Relaxed crystal structures

V5Mn7Fe4 (P-43m), relaxed in r2SCAN:
{"group": "P-43m", "cell": {"a": 5.992}, "sites": [["V", "1a", 0, 0, 0], ["V", "1b", 0.5, 0.5, 0.5], ["V", "3d", 0.5, 0, 0], ["Mn", "3c", 0, 0.5, 0.5], ["Mn", "4e", 0.2417, 0.2417, 0.2417], ["Fe", "4e", 0.7568, 0.7568, 0.7568]]}
